Relaxed structures: I4/m Ba2CaWO6(112) on R3m GeTe(11-20)

1 cell of Ba2CaWO6(112) on 2 of GeTe(11-20), with [11-1] along [2-201]; the film is strained by +4.8% and −0.3% in the plane and −1.3% along its normal. The learned potential PET-MAD placed the film on the substrate, for up to three pairs of terminations. DFT then relaxed up to 6 Å on each side of the interface, with the rest of the substrate held and the rest of the film rigid, and the same atoms of each slab alone.

The interface (14 Ba, 7 Ca, 22 Ge, 42 O, 22 Te and 7 W atoms), relaxed in r2SCAN+rVV10:
114
Lattice="0.281 6.0019 0 -8.639 0 0 0 0 56" pbc="T T F"
Te -4.534 2.761 6.64
Te -0.215 2.761 6.64
Ge -4.619 0.068 6.91
Ge -0.3 0.068 6.91
Ge -6.559 2.937 8.521
Ge -2.24 2.937 8.521
Te -6.555 5.783 8.714
Te -2.236 5.783 8.714
Te -4.497 2.795 10.907
Te -0.178 2.795 10.907
Ge -4.406 0.078 10.986
Ge -0.087 0.078 10.986
Ge -6.358 2.988 12.97
Ge -2.038 2.988 12.97
Te -6.506 5.795 12.97
Te -2.186 5.795 12.97
Te -4.487 2.794 15.059
Te -0.167 2.794 15.059
Ge -4.057 5.989 15.059
Ge 0.262 5.989 15.059
Ge -6.358 2.988 17.147
Ge -2.038 2.988 17.147
Te -6.506 5.795 17.147
Te -2.186 5.795 17.147
Te -4.487 2.794 19.235
Te -0.167 2.794 19.235
Ge -4.057 5.989 19.235
Ge 0.262 5.989 19.235
Ge -6.358 2.988 21.324
Ge -2.038 2.988 21.324
Te -6.506 5.795 21.324
Te -2.186 5.795 21.324
Ge -4.412 0.069 23.301
Ge -0.047 0.008 23.392
Te -4.527 2.78 23.431
Te -0.174 2.802 23.402
Ge -2.202 2.986 25.513
Te -6.584 5.796 25.508
Te -2.132 5.808 25.57
Ge -6.479 2.938 25.707
Ge -0.211 0.115 27.303
Te -0.324 2.768 27.444
Te -4.38 2.84 27.642
Ge -4.165 0 27.767
O -2.875 5.848 29.292
O -7.237 3.23 29.905
Ca -3.072 1.705 30.518
Ba -0.795 4.775 30.477
Ba -5.06 4.787 30.644
O -0.65 1.779 30.908
O -5.503 1.522 30.983
W -7.381 1.855 31.041
O -7.252 5.949 31.49
O -2.988 3.49 32.145
O -3.139 0.243 32.297
O -7.344 2.708 32.614
W -2.907 4.822 33.539
Ca -7.258 4.827 33.572
O -4.867 4.816 33.592
O -0.98 4.765 33.567
Ba -5.056 1.823 33.706
Ba -1.034 1.818 33.694
O -2.904 3.444 34.94
O -3.179 0.165 34.956
O -7.428 0.462 35.156
O -7.439 3.187 35.175
W -7.398 1.815 36.519
O -5.449 1.831 36.472
Ca -3.079 1.815 36.52
Ba -5.074 4.849 36.525
Ba -0.804 4.782 36.517
O -0.705 1.797 36.564
O -7.364 0.444 37.866
O -7.358 3.167 37.882
O -3.26 0.187 38.1
O -2.967 3.464 38.081
Ba -5.264 1.782 39.443
Ca -7.258 4.817 39.445
W -2.938 4.817 39.445
O -0.989 4.833 39.398
Ba -0.895 1.849 39.45
O -4.884 4.799 39.489
O -3.179 0.167 40.808
O -2.904 3.446 40.791
O -7.427 0.464 41.007
O -7.439 3.189 41.026
O -5.449 1.833 42.323
W -7.398 1.817 42.371
Ca -3.078 1.817 42.371
O -0.705 1.799 42.415
Ba -0.804 4.785 42.368
Ba -5.074 4.851 42.376
O -7.364 0.446 43.717
O -7.358 3.169 43.733
O -2.967 3.466 43.933
O -3.26 0.189 43.952
Ba -5.124 1.806 45.225
Ba -1.072 1.789 45.22
Ca -7.264 4.799 45.333
O -4.897 4.839 45.338
W -2.955 4.813 45.335
O -0.999 4.839 45.291
O -7.428 0.803 46.462
O -2.972 3.354 46.522
O -3.183 0.146 46.726
O -7.335 3.639 47.497
W -7.404 1.776 47.978
O -5.479 1.9 48.047
O -0.674 1.996 48.042
Ba -5.034 4.928 48.305
Ba -0.933 4.873 48.31
Ca -3.073 2.111 48.365
O -7.431 0.596 49.324
O -2.999 4.068 49.301

The strained slab of I4/m Ba2CaWO6(112) alone (14 Ba, 7 Ca, 42 O and 7 W atoms), relaxed in r2SCAN+rVV10:
70
Lattice="0.281 6.0019 0 -8.639 0 0 0 0 33.6" pbc="T T F"
O -7.351 2.975 6.917
O -2.852 5.544 6.966
Ca -3.06 1.493 7.87
Ba -4.92 4.738 7.933
Ba -0.819 4.674 7.949
O -5.46 1.6 8.217
O -0.659 1.691 8.223
W -7.369 1.815 8.274
O -7.157 5.948 8.745
O -2.95 3.467 9.518
O -3.168 0.26 9.727
O -7.343 2.799 9.785
Ca -7.227 4.814 10.905
W -2.9 4.801 10.906
O -0.955 4.768 10.899
Ba -5.061 1.824 11.031
Ba -1.009 1.813 11.026
O -4.857 4.775 10.953
O -3.158 0.145 12.309
O -2.882 3.424 12.293
O -7.405 0.442 12.509
O -7.417 3.167 12.528
O -5.427 1.81 13.825
W -7.376 1.795 13.873
Ca -3.057 1.794 13.873
O -0.683 1.777 13.917
Ba -5.052 4.829 13.878
Ba -0.782 4.762 13.87
O -7.342 0.424 15.219
O -7.336 3.147 15.235
O -2.945 3.444 15.434
O -3.238 0.167 15.454
Ba -5.242 1.762 16.796
Ba -0.873 1.829 16.803
Ca -7.236 4.796 16.798
O -4.862 4.779 16.843
W -2.916 4.797 16.798
O -0.967 4.812 16.751
O -2.882 3.426 18.144
O -3.157 0.147 18.161
O -7.405 0.444 18.36
O -7.417 3.169 18.379
W -7.376 1.797 19.724
O -5.427 1.812 19.676
Ca -3.056 1.796 19.724
Ba -5.052 4.831 19.729
Ba -0.782 4.764 19.722
O -0.683 1.779 19.768
O -7.341 0.426 21.07
O -7.336 3.149 21.086
O -3.238 0.169 21.305
O -2.945 3.446 21.286
Ba -5.102 1.786 22.578
Ba -1.05 1.769 22.573
O -0.977 4.818 22.644
Ca -7.242 4.779 22.686
O -4.875 4.819 22.691
W -2.933 4.793 22.689
O -7.406 0.783 23.815
O -2.95 3.334 23.875
O -3.161 0.125 24.079
O -7.313 3.618 24.85
W -7.382 1.756 25.332
O -5.457 1.88 25.4
O -0.652 1.976 25.395
Ca -3.051 2.091 25.718
Ba -5.013 4.908 25.658
Ba -0.911 4.852 25.663
O -7.41 0.576 26.677
O -2.977 4.048 26.654

The interface (14 Ba, 7 Ca, 22 Ge, 42 O, 22 Te and 7 W atoms), relaxed in r2SCAN+rVV10:
114
Lattice="0.281 6.0019 0 -8.639 0 0 0 0 56" pbc="T T F"
Te -4.534 2.761 6.648
Te -0.215 2.761 6.648
Ge -4.619 0.068 6.918
Ge -0.3 0.068 6.918
Ge -6.559 2.937 8.529
Ge -2.24 2.937 8.529
Te -6.555 5.783 8.722
Te -2.236 5.783 8.722
Te -4.497 2.795 10.915
Te -0.178 2.795 10.915
Ge -4.406 0.078 10.994
Ge -0.087 0.078 10.994
Ge -6.358 2.988 12.979
Ge -2.038 2.988 12.979
Te -6.506 5.795 12.979
Te -2.186 5.795 12.979
Te -4.487 2.794 15.067
Te -0.167 2.794 15.067
Ge -4.057 5.989 15.067
Ge 0.262 5.989 15.067
Ge -6.358 2.988 17.155
Ge -2.038 2.988 17.155
Te -6.506 5.795 17.155
Te -2.186 5.795 17.155
Te -4.487 2.794 19.243
Te -0.167 2.794 19.243
Ge -4.057 5.989 19.243
Ge 0.262 5.989 19.243
Ge -6.358 2.988 21.332
Ge -2.038 2.988 21.332
Te -6.506 5.795 21.332
Te -2.186 5.795 21.332
Ge -4.381 0.065 23.317
Ge -0.075 0.035 23.381
Te -4.454 2.783 23.412
Te -0.23 2.815 23.404
Ge -6.516 2.909 25.518
Te -6.608 5.793 25.471
Ge -2.214 3.019 25.683
Te -2.152 5.844 25.687
Ge -0.141 0.063 27.374
Te -4.611 2.938 27.42
Te -0.055 2.729 27.576
Ge -4.242 0.242 27.808
O -2.969 0.229 29.152
O -2.859 3.003 29.766
Ca -7.323 1.427 30.564
Ba -0.855 4.503 30.595
O -4.931 1.382 30.707
W -2.973 1.455 30.697
Ba -4.841 4.453 30.714
O -1.052 1.242 30.835
O -2.81 5.764 31.826
O -7.203 3.068 32.051
O -7.103 5.754 32.095
O -2.991 2.459 32.31
Ba -0.844 1.339 33.538
Ba -5.124 1.383 33.526
W -7.157 4.382 33.483
O -5.223 4.361 33.495
Ca -2.837 4.359 33.55
O -0.454 4.391 33.522
O -7.14 3.006 34.843
O -7.135 5.729 34.859
O -3.025 0.024 35.058
O -3.036 2.749 35.077
Ca -7.315 1.376 36.422
W -2.995 1.377 36.422
O -1.046 1.392 36.374
Ba -5.04 4.344 36.42
Ba -0.671 4.411 36.427
O -4.941 1.359 36.466
O -2.961 0.006 37.768
O -2.956 2.729 37.785
O -7.204 3.026 37.984
O -7.215 5.751 38.003
Ba -0.861 1.344 39.345
W -7.174 4.379 39.348
O -5.225 4.394 39.3
Ca -2.855 4.378 39.348
Ba -5.131 1.411 39.353
O -0.481 4.361 39.392
O -7.14 3.008 40.694
O -7.135 5.731 40.71
O -3.025 0.026 40.909
O -3.036 2.751 40.929
O -1.046 1.395 42.226
Ca -7.315 1.379 42.273
O -4.941 1.361 42.318
W -2.995 1.379 42.273
Ba -5.04 4.346 42.271
Ba -0.671 4.413 42.279
O -2.961 0.008 43.619
O -2.956 2.731 43.636
O -7.204 3.028 43.835
O -7.215 5.753 43.854
Ca -2.857 4.381 45.134
Ba -0.982 1.323 45.228
Ba -5.014 1.441 45.236
W -7.182 4.382 45.19
O -5.238 4.378 45.157
O -0.482 4.381 45.22
O -7.188 3.048 46.61
O -7.128 5.692 46.63
O -3.043 0.019 46.672
O -2.982 2.753 46.683
Ca -7.315 1.377 47.966
O -4.977 1.373 48.048
O -1.024 1.382 48.025
Ba -1.03 4.337 47.978
Ba -4.695 4.421 47.975
W -3.001 1.379 48.239
O -2.997 2.836 49.305
O -2.716 5.915 49.296

The strained slab of I4/m Ba2CaWO6(112) alone (14 Ba, 7 Ca, 42 O and 7 W atoms), relaxed in r2SCAN+rVV10:
70
Lattice="0.281 6.0019 0 -8.639 0 0 0 0 33.6" pbc="T T F"
O -2.97 2.862 6.844
O -2.675 5.957 6.844
W -2.954 1.409 7.91
O -4.933 1.4 8.133
O -0.982 1.42 8.112
Ca -7.277 1.413 8.178
Ba -0.979 4.365 8.196
Ba -4.647 4.456 8.184
O -2.978 0.034 9.474
O -2.916 2.783 9.476
O -7.185 3.099 9.518
O -7.133 5.75 9.541
Ba -0.938 1.348 10.915
Ba -4.98 1.468 10.916
O -5.195 4.41 10.93
W -7.133 4.412 10.964
Ca -2.82 4.411 11.019
O -0.439 4.414 10.993
O -7.11 3.043 12.294
O -7.105 5.766 12.31
O -2.995 0.061 12.509
O -3.007 2.786 12.529
O -1.017 1.429 13.826
Ca -7.285 1.413 13.873
O -4.912 1.396 13.918
W -2.966 1.414 13.873
Ba -5.011 4.381 13.871
Ba -0.642 4.448 13.879
O -2.931 0.043 15.219
O -2.926 2.766 15.236
O -7.174 3.063 15.435
O -7.186 5.788 15.454
Ba -5.102 1.448 16.804
Ba -0.832 1.381 16.797
W -7.145 4.416 16.799
O -5.196 4.431 16.751
Ca -2.825 4.415 16.799
O -0.452 4.398 16.843
O -7.11 3.045 18.145
O -7.105 5.768 18.162
O -2.995 0.063 18.361
O -3.007 2.788 18.38
Ca -7.285 1.415 19.725
W -2.966 1.416 19.724
O -1.017 1.431 19.677
Ba -5.011 4.383 19.722
Ba -0.642 4.45 19.73
O -4.911 1.398 19.769
O -2.931 0.045 21.071
O -2.926 2.768 21.087
O -7.174 3.065 21.286
O -7.186 5.79 21.306
W -7.152 4.418 22.641
O -5.208 4.415 22.608
Ca -2.827 4.418 22.586
Ba -0.952 1.359 22.68
Ba -4.984 1.478 22.687
O -0.452 4.418 22.672
O -3.014 0.056 24.123
O -2.953 2.79 24.134
O -7.159 3.085 24.061
O -7.099 5.729 24.081
Ca -7.285 1.414 25.418
Ba -1 4.374 25.429
Ba -4.665 4.458 25.426
O -4.947 1.41 25.499
O -0.994 1.419 25.476
W -2.972 1.415 25.691
O -2.686 5.952 26.747
O -2.967 2.873 26.756
